Relaxed surfaces of HgAl2Se4 (Fd-3m)

Miller indices refer to the conventional cell with roughly a = 10.9 Å. A slab's termination, or an adsorbate's site, needn't be the most stable one. Unless it was free, the lattice is the bulk crystal's, which may come from another functional.

A (311) slab (16 Al, 8 Hg and 32 Se atoms), relaxed in r2SCAN with the first 22 atoms held:
56
Lattice="7.7005 0 0 -3.8503 12.7699 0 0 0 27.274" pbc="T T F"
Al 1.925 2.902 11.315
Al 0 9.287 11.315
Al 3.85 9.287 11.315
Hg 5.775 0.58 11.725
Se -1.925 10.896 11.902
Se 1.925 10.764 12.182
Se 0.219 4.578 12.276
Se 3.631 4.578 12.276
Al 1.925 6.385 12.956
Se 0.219 8.192 13.637
Se 3.631 8.192 13.637
Se 1.925 2.006 13.73
Se 5.775 1.873 14.011
Hg -1.925 12.189 14.188
Al 0 3.483 14.598
Al 3.85 3.483 14.598
Al 1.925 9.868 14.598
Hg -1.925 7.546 15.008
Se 1.925 5.092 15.185
Se 5.775 4.96 15.466
Se 0.219 11.543 15.559
Se 3.631 11.543 15.559
Se 5.66 0.985 6.85
Se 4.605 7.374 6.768
Se 1.843 0.749 7.346
Hg 1.703 11.459 7.837
Al -0.149 2.038 8.173
Al 3.846 2.195 8.233
Se 5.83 3.829 8.323
Al -2.287 8.718 8.446
Hg 3.051 6.281 8.47
Se 2.045 3.88 8.826
Se -0.343 10.273 8.877
Se 3.89 10.523 9.036
Al -1.973 12.204 9.599
Se 3.606 1.129 10.403
Se 0.229 1.215 10.42
Se -1.936 7.706 10.589
Se 1.959 7.657 10.633
Hg 5.778 4.778 10.74
Al 5.642 0.537 16.398
Se -0.267 2.302 16.962
Se 4.001 2.405 16.953
Se 1.992 8.909 17.072
Se -1.917 8.836 17.262
Hg 2.573 6.375 17.639
Hg 2.017 1.04 17.823
Al 6.163 4.323 17.762
Al 3.708 10.627 17.785
Al -0.019 10.288 18.308
Se 1.809 12.036 18.64
Se 0.28 5.446 18.832
Al -1.218 7.302 19.035
Se 4.602 5.627 19.139
Se -2.121 11.649 19.067
Se -0.177 8.948 20.322

A (311) slab (32 Al, 16 Hg and 64 Se atoms), relaxed in r2SCAN with the first 42 atoms held:
112
Lattice="13.3377 0 0 4.4459 14.7454 0 0 0 27.274" pbc="T T F"
Se 9.018 3.313 11.408
Se 11.241 10.686 11.408
Hg 5.557 0.335 11.585
Hg 7.78 7.708 11.585
Al 10.003 1.005 11.995
Al 4.446 4.692 11.995
Al 11.115 4.692 11.995
Al 12.226 8.378 11.995
Al 6.669 12.064 11.995
Al 13.338 12.064 11.995
Hg 1.111 1.676 12.406
Hg 3.334 9.048 12.406
Se 13.211 6.07 12.583
Se 15.434 13.443 12.583
Se 11.973 2.422 12.863
Se 14.196 9.795 12.863
Se 5.557 2.575 12.956
Se 6.542 5.841 12.956
Se 7.78 9.947 12.956
Se 8.765 13.214 12.956
Al 7.78 3.686 13.637
Al 10.003 11.059 13.637
Se 9.018 1.531 14.318
Se 10.003 4.798 14.318
Se 11.241 8.904 14.318
Se 12.226 12.171 14.318
Se 3.587 4.951 14.411
Se 5.81 12.323 14.411
Se 2.349 1.302 14.691
Se 4.572 8.675 14.691
Hg 14.449 5.697 14.868
Hg 16.672 13.07 14.868
Al 4.446 2.681 15.279
Al 11.115 2.681 15.279
Al 5.557 6.367 15.279
Al 6.669 10.054 15.279
Al 13.338 10.054 15.279
Al 7.78 13.74 15.279
Hg 10.003 7.038 15.689
Hg 12.226 14.41 15.689
Se 6.542 4.06 15.866
Se 8.765 11.432 15.866
Se 7.653 1.637 7.158
Se 11.045 12.826 7.167
Se 1.749 1.515 7.715
Se 9.381 5.394 7.69
Se 10.383 8.744 7.702
Se 3.904 8.849 7.722
Se 2.294 5.282 8.016
Se 4.508 12.78 8.011
Al 8.525 7.473 8.13
Al 11.258 14.699 8.516
Hg 12.873 1.907 8.864
Al 4.182 6.595 8.915
Al 11.163 6.678 8.912
Hg 15.152 9.72 8.876
Al 5.36 10.639 8.911
Al 3.292 3.102 8.952
Hg 8.123 3.224 8.99
Hg 10.507 11.247 8.991
Al 6.568 14.046 8.954
Se 4.446 0.667 9.214
Se 6.569 8.068 9.234
Se 5.362 4.443 9.523
Se 7.546 11.768 9.503
Se 10.927 0.549 9.641
Se 12.285 4.514 9.646
Se 13.306 7.85 9.646
Se 14.371 11.962 9.64
Al 16.525 13.138 10.197
Al 14.419 5.677 10.266
Se 12.419 14.353 10.927
Se 2.33 3.572 11.14
Se 3.277 6.791 11.147
Se 4.508 10.982 11.145
Se 5.492 14.163 11.136
Se 10.273 6.956 11.207
Se 12.292 0.582 16.138
Se 13.275 3.763 16.129
Se 7.511 7.789 16.067
Se 14.507 7.955 16.127
Se 15.454 11.173 16.134
Se 5.364 0.392 16.347
Al 3.364 9.068 17.008
Al 1.259 1.608 17.077
Se 3.413 2.783 17.634
Se 4.478 6.895 17.628
Se 5.498 10.231 17.628
Se 6.857 14.196 17.633
Se 10.237 2.977 17.771
Se 12.421 10.302 17.751
Se 11.215 6.677 18.04
Se 13.338 14.078 18.06
Al 11.215 0.699 18.32
Hg 7.276 3.498 18.283
Hg 9.66 11.522 18.284
Al 14.491 11.644 18.322
Al 12.424 4.106 18.363
Hg 2.631 5.025 18.398
Al 6.62 8.067 18.362
Al 13.602 8.151 18.36
Hg 4.911 12.838 18.41
Al 6.525 0.047 18.758
Al 9.259 7.273 19.145
Se 13.275 1.965 19.263
Se 15.49 9.464 19.258
Se 13.88 5.897 19.552
Se 7.4 6.001 19.572
Se 8.402 9.351 19.584
Se 16.034 13.231 19.559
Se 6.738 1.92 20.107
Se 10.13 13.108 20.116

A (311) slab (16 Al, 8 Hg and 32 Se atoms), relaxed in r2SCAN with the first 22 atoms held:
56
Lattice="7.7005 0 0 -3.8503 12.7699 0 0 0 28.1416" pbc="T T F"
Se 0.219 11.543 11.315
Se 3.631 11.543 11.315
Al 5.775 0.58 11.995
Se -0.219 2.388 12.676
Se 4.069 2.388 12.676
Se 1.925 8.971 12.769
Se -1.925 8.839 13.05
Hg 1.925 6.385 13.227
Al 5.775 4.063 13.637
Al 0 10.448 13.637
Al 3.85 10.448 13.637
Hg 1.925 1.741 14.047
Se 1.925 12.057 14.224
Se -1.925 11.925 14.505
Se -0.219 5.738 14.598
Se 4.069 5.738 14.598
Al -1.925 7.546 15.279
Se -0.219 9.353 15.96
Se 4.069 9.353 15.96
Se 5.775 3.167 16.053
Se 1.925 3.034 16.333
Hg 5.775 0.58 16.51
Al 1.925 3.722 7.881
Se 0.001 4.909 7.994
Se 3.849 4.909 7.994
Al 1.925 6.481 9.097
Se 0.266 8.34 9.194
Se 3.584 8.34 9.194
Se 1.925 2.022 9.47
Se 5.775 1.848 9.65
Hg -1.925 12.326 10.291
Al -0.184 3.502 10.361
Al 4.035 3.502 10.361
Al 1.925 9.583 10.463
Hg -1.925 7.754 10.623
Se 1.925 4.992 11.021
Se 5.775 5.087 11.239
Al -1.925 11.076 16.742
Al 0.096 4.612 17.019
Al 3.754 4.612 17.019
Se 5.775 6.242 17.515
Hg 1.925 8.713 17.644
Se 1.925 6.127 17.769
Se -3.577 12.66 17.814
Se -0.273 12.66 17.814
Al 1.925 1.859 18.74
Hg -1.925 8.08 19.196
Se 0.202 3.554 19.287
Se 3.648 3.554 19.287
Hg 5.775 2.285 19.824
Se 1.925 10.076 19.824
Al 0.08 11.817 20.097
Al 3.771 11.817 20.097
Se -1.925 10.21 20.434
Se 1.925 0.547 20.883
Se 5.775 0.186 21.337

A (110) slab (12 Al, 6 Hg and 24 Se atoms), relaxed in r2SCAN with the first 14 atoms held:
42
Lattice="7.7005 0 0 0 10.8902 0 0 0 23.9848" pbc="T T F"
Se 5.775 5.29 10.92
Se 1.925 5.6 10.92
Al 5.775 2.723 11.139
Al 1.925 8.168 11.139
Se 5.775 0.155 11.358
Se 1.925 10.735 11.358
Al 0 0 13.064
Al 3.85 0 13.064
Se 4.069 2.568 13.064
Se 7.481 2.568 13.064
Hg 1.925 4.084 13.064
Hg 5.775 6.806 13.064
Se 0.219 8.323 13.064
Se 3.631 8.323 13.064
Se 5.775 0.827 6.652
Se 1.925 10.064 6.652
Se 5.775 5.195 7.451
Se 1.925 5.695 7.451
Al 5.775 2.79 7.928
Al 1.925 8.1 7.928
Hg 1.925 0.751 8.629
Hg 5.775 10.14 8.629
Al 0 5.445 9.126
Al 3.85 5.445 9.126
Se 3.853 2.814 9.421
Se 7.698 2.814 9.421
Se 0.003 8.076 9.421
Se 3.848 8.076 9.421
Se 5.775 0.122 14.872
Se 1.925 10.768 14.872
Al 5.775 2.698 15.043
Al 1.925 8.192 15.043
Se 5.775 5.229 15.057
Se 1.925 5.662 15.057
Hg 1.925 2.019 16.34
Hg 5.775 8.871 16.34
Al 0 5.445 16.46
Al 3.85 5.445 16.46
Se 4.104 3.147 17.135
Se 7.447 3.147 17.135
Se 0.254 7.743 17.135
Se 3.597 7.743 17.135

A (100) slab (16 Al, 8 Hg and 32 Se atoms), relaxed in r2SCAN with the first 26 atoms held:
56
Lattice="7.7005 0 0 0 15.401 0 0 0 25.0302" pbc="T T F"
Se 1.706 1.925 10.999
Se 5.994 1.925 10.999
Se 1.706 9.626 10.999
Se 5.994 9.626 10.999
Al 0 0 11.154
Al 0 3.85 11.154
Al 0 7.701 11.154
Al 0 11.551 11.154
Se 1.706 5.775 11.309
Se 5.994 5.775 11.309
Se 1.706 13.476 11.309
Se 5.994 13.476 11.309
Hg 3.85 1.925 12.515
Hg 3.85 9.626 12.515
Se 0 4.069 13.721
Se 0 7.481 13.721
Se 0 11.77 13.721
Se 0 15.182 13.721
Al 1.925 5.775 13.876
Al 5.775 5.775 13.876
Al 1.925 13.476 13.876
Al 5.775 13.476 13.876
Se 3.85 4.069 14.031
Se 3.85 7.481 14.031
Se 3.85 11.77 14.031
Se 3.85 15.182 14.031
Se 3.85 3.696 7.995
Se 3.85 7.855 7.995
Hg 0 13.476 7.951
Se 3.85 0.399 8.093
Se 3.85 11.152 8.093
Se 0 0.501 8.267
Se 0 11.05 8.267
Se 0 3.686 8.538
Se 0 7.864 8.538
Al 2.067 2.122 8.619
Al 5.633 2.122 8.619
Al 2.067 9.429 8.619
Al 5.633 9.429 8.619
Hg 3.85 13.476 9.406
Hg 3.85 5.775 9.689
Hg 0 2.01 15.446
Hg 0 9.54 15.446
Al 3.85 0.456 16.358
Al 3.85 3.99 16.435
Al 3.85 7.561 16.435
Al 3.85 11.094 16.358
Se 2.072 5.775 16.531
Se 5.628 5.775 16.531
Se 2.352 13.476 16.575
Se 5.348 13.476 16.575
Se 2.18 2.043 16.995
Se 5.521 2.043 16.995
Se 2.18 9.508 16.995
Se 5.521 9.508 16.995
Hg 0 13.476 17.075

A (210) slab (20 Al, 10 Hg and 40 Se atoms), relaxed in r2SCAN with the first 28 atoms held:
70
Lattice="10.8902 0 0 -5.4451 12.1756 0 0 0 25.9147" pbc="T T F"
Se 5.29 2.366 10.723
Al 2.723 2.435 10.931
Al 0 8.523 10.931
Se 2.568 8.731 10.861
Se -2.568 8.315 11
Se 0.155 2.504 11.138
Hg 4.084 6.697 11.539
Se 0.155 10.889 11.94
Al 0 4.87 12.148
Se 8.323 5.078 12.079
Al 2.723 10.958 12.148
Se 2.568 4.662 12.217
Se 5.29 11.027 12.356
Hg 6.806 3.044 12.757
Se -0.155 7.236 13.158
Se 2.568 1.425 13.296
Se 8.323 1.01 13.435
Al 0 1.218 13.366
Al -2.723 7.305 13.366
Se 5.6 7.375 13.574
Hg -1.361 11.567 13.974
Se 0.155 3.583 14.375
Se 2.877 9.948 14.514
Al 2.723 3.653 14.583
Al 5.445 9.74 14.583
Se -2.877 9.533 14.653
Se 5.29 3.722 14.791
Hg 1.361 7.914 15.192
Se 0.76 1.295 6.608
Se 3.13 7.876 6.93
Se 5.199 1.328 7.31
Se -3.139 7.568 7.258
Al 2.777 1.507 7.769
Al 5.48 7.806 7.821
Hg -0.953 2.294 8.195
Se 7.931 3.97 8.22
Hg 1.782 6.224 8.231
Se 5.103 10.136 8.195
Al 5.55 3.437 8.618
Se 0.156 9.79 8.599
Se 2.974 3.745 8.668
Al 2.671 9.853 8.713
Al 8.077 6.286 9.284
Se 5.569 5.998 9.484
Al 0.097 12.118 9.545
Se 2.933 0.177 9.804
Se 2.602 12.147 9.787
Se -0.197 6.163 9.853
Hg -4.156 10.232 10.174
Al 8.097 0.208 15.686
Se 5.274 12.079 15.697
Se 2.897 5.826 15.818
Al 5.445 6.066 15.896
Se 7.961 6.215 15.941
Se 0.217 12.096 16.177
Al -2.435 8.445 16.768
Se 3.081 2.263 16.879
Al 5.634 2.645 16.909
Hg -0.678 3.86 16.936
Se 5.437 8.477 16.899
Se 8.011 2.103 17.251
Se -0.11 8.064 17.345
Hg -3.575 12.1 17.29
Al 2.793 4.464 17.858
Al 0.01 10.37 17.907
Hg 3.473 9.485 18.087
Se 5.21 4.724 18.243
Se -2.388 10.229 18.551
Se 0.743 4.584 18.957
Se 1.792 10.705 19.416
